Relaxed structures from a DFT study of the aqueous equilibrium [VOF(OH)(H2O)3]⁺ ⇌ [VOF(OH)2] + 2 H2O + H⁺

They can include metastable forms and fragments. Learned potentials proposed many of the starting structures.

A dissolved species (1 F, 7 H, 5 O and 1 V atoms, charge +1, singlet), relaxed in B3LYP-D4 in a continuum of water:
14
pbc="F F F"
V -0.148 -0.357 -0.856
F 1.292 0.126 -1.779
O -0.507 1.674 -0.493
O 0.187 -2.06 -0.562
O -1.473 -0.427 0.753
O -1.254 -0.435 -1.959
O 1.244 0.159 0.886
H -0.679 2.224 -1.278
H 0.192 2.115 0.022
H 0.847 -2.26 0.13
H -1.717 0.436 1.131
H -1.221 -1.003 1.496
H 2.19 -0.001 0.739
H 1.048 -0.191 1.77

A dissolved species (1 F, 5 H, 4 O and 1 V atoms, charge +1, singlet), relaxed in B3LYP-D4 in a continuum of water:
11
pbc="F F F"
V 0.556 -0.423 -0.079
F 1.73 -1.048 1.093
O 1.587 0.604 -1.025
O -1.136 0.612 -0.68
O 0.173 -1.669 -0.925
O -0.49 -0.06 1.641
H 1.772 0.45 -1.972
H -1.359 0.499 -1.622
H -1.144 1.571 -0.507
H -1.463 -0.011 1.621
H -0.226 -0.525 2.455

A dissolved species (1 F, 7 H, 5 O and 1 V atoms, charge +1, singlet), relaxed in B3LYP-D4 in a continuum of water:
14
pbc="F F F"
V 0.336 -0.778 -0.488
F -0.637 -1.014 -1.955
O -0.701 1.26 -0.581
O 0.901 0.061 1.349
O 1.786 -0.037 -1.164
O 0.855 -2.217 -0.163
O -1.427 -1.062 0.582
H -0.926 1.579 -1.47
H -0.286 2.01 -0.126
H 1.518 0.811 1.288
H 0.194 0.335 1.96
H 1.715 0.907 -1.408
H -1.4 -1.602 1.391
H -1.929 -0.253 0.785

A dissolved species (1 F, 7 H, 5 O and 1 V atoms, charge +1, singlet), relaxed in B3LYP-D4 in a continuum of water:
14
pbc="F F F"
V -0.188 -0.696 0.66
F 0.489 -0.226 2.234
O -0.562 -0.587 -1.401
O 0.18 1.524 0.246
O -1.895 -0.328 0.906
O -0.204 -2.259 0.729
O 1.762 -0.64 -0.066
H 0.106 -0.152 -1.96
H -1.421 -0.202 -1.646
H -0.342 1.949 -0.454
H 0.125 2.114 1.016
H -2.142 0.616 0.857
H 2.05 0.218 -0.426
H 2.043 -1.329 -0.693

A dissolved species with 12 outer waters (1 F, 31 H, 17 O and 1 V atoms, charge +1, singlet), relaxed in B3LYP-D4 in a continuum of water:
50
pbc="F F F"
V -0.692 -1.386 -1.115
F -2.108 -0.868 -2.139
O -1.33 0.648 -0.013
O 0.388 -1.511 0.555
O 0.53 -0.404 -1.895
O -0.36 -2.808 -1.696
O -2.167 -2.141 0.128
H -1.69 1.313 -0.649
H -0.553 1.098 0.39
H 1.235 -0.963 0.64
H -0.037 -1.578 1.468
H 0.549 0.617 -1.856
H -1.905 -2.956 0.65
H -2.561 -1.519 0.793
O -2.953 1.03 -3.926
H -3.91 0.967 -4.069
H -2.721 0.238 -3.401
O -0.678 -1.735 2.933
H -0.072 -1.371 3.632
H -1.47 -1.162 2.892
O -2.042 2.565 -1.878
H -2.481 2.142 -2.658
H -2.54 3.372 -1.68
O 2.204 2.896 -4.065
H 1.759 2.823 -4.925
H 2.54 3.806 -4.041
O 0.651 2.184 -1.944
H 1.171 2.493 -2.727
H -0.281 2.488 -2.052
O 0.975 2.085 0.722
H 0.989 2.336 -0.234
H 1.004 2.911 1.227
O 2.557 -0.101 0.822
H 2.99 -0.198 -0.061
H 2.13 0.791 0.828
O -2.87 -0.296 1.976
H -2.426 0.307 1.332
H -3.756 0.061 2.138
O 3.42 -0.956 3.27
H 4.139 -0.387 3.582
H 3.196 -0.619 2.368
O 3.332 -0.62 -1.759
H 2.378 -0.639 -1.987
H 3.699 0.106 -2.286
O -1.362 -4.101 1.721
H -1.089 -3.422 2.379
H -2.072 -4.605 2.147
O 1.107 -0.769 4.716
H 1.204 -1.33 5.501
H 1.977 -0.831 4.243

A dissolved species with 12 outer waters (1 F, 31 H, 17 O and 1 V atoms, charge +1, singlet), relaxed in B3LYP-D4 in a continuum of water:
50
pbc="F F F"
V 0.543 -1.728 -0.655
F 0.298 -2.231 -2.362
O -1.055 -0.195 -1.243
O 0.068 -0.957 1.171
O 1.706 -0.434 -0.917
O 1.501 -2.855 -0.1
O -1.138 -2.84 -0.244
H -1.128 0.013 -2.213
H -0.943 0.665 -0.766
H 0.562 -0.139 1.462
H -0.884 -0.825 1.445
H 1.457 0.48 -1.281
H -1.137 -3.315 0.644
H -2.024 -2.39 -0.327
O 3.638 3 -0.851
H 3.562 3.775 -0.274
H 3.787 2.239 -0.243
O -2.417 -0.481 2.04
H -2.637 0.481 2.018
H -2.606 -0.781 2.942
O -1.112 -4.096 2.073
H -1.67 -3.628 2.713
H -0.185 -3.976 2.398
O -0.678 2.155 0.141
H -1.516 2.284 0.637
H -0.006 1.942 0.824
O -3.005 2.187 1.676
H -3.038 2.797 2.43
H -3.851 2.309 1.215
O 3.656 0.695 0.67
H 4.385 0.172 1.037
H 3.144 0.09 0.087
O 0.808 1.821 -4.484
H 1.033 1.989 -3.536
H 0.616 2.692 -4.861
O 1.302 1.996 -1.812
H 0.555 2.319 -1.268
H 2.112 2.464 -1.48
O 1.304 1.265 1.923
H 2.24 1.146 1.627
H 1.334 1.424 2.879
O -3.39 -1.383 -0.401
H -2.753 -0.777 -0.842
H -3.302 -1.119 0.541
O -1.361 0.278 -3.877
H -2.174 0.778 -4.047
H -0.625 0.867 -4.182
O 1.548 -3.754 2.653
H 1.747 -3.402 1.764
H 1.725 -3.015 3.255
